Relaxed surfaces of PdCaO2 (C2/m)

Miller indices refer to the conventional cell with roughly a = 6.2 Å, b = 3.1 Å, c = 6.0 Å, beta = 120.0°. A slab's termination, or an adsorbate's site, needn't be the most stable one. Unless it was free, the lattice is the bulk crystal's, which may come from another functional.

A (10-1) slab (5 Ca, 10 O and 5 Pd atoms), relaxed in r2SCAN:
20
Lattice="3.0955 0 0 0 5.9442 0 0 0 27.3739" pbc="T T F"
O 0 2.858 7.708
Pd 1.548 1.541 7.96
Ca 1.548 4.453 8.166
O 0 0.221 8.298
O 1.548 4.745 10.454
Ca 0 0.518 10.759
Pd 0 3.474 10.919
O 1.548 2.187 11.322
O 0 0.416 13.163
Ca 1.548 2.117 13.687
Pd 1.548 5.089 13.687
O 0 3.819 14.211
O 1.548 2.048 16.052
Pd 0 0.761 16.455
Ca 0 3.717 16.615
O 1.548 5.434 16.92
O 0 4.014 19.076
Ca 1.548 5.726 19.208
Pd 1.548 2.694 19.414
O 0 1.377 19.666
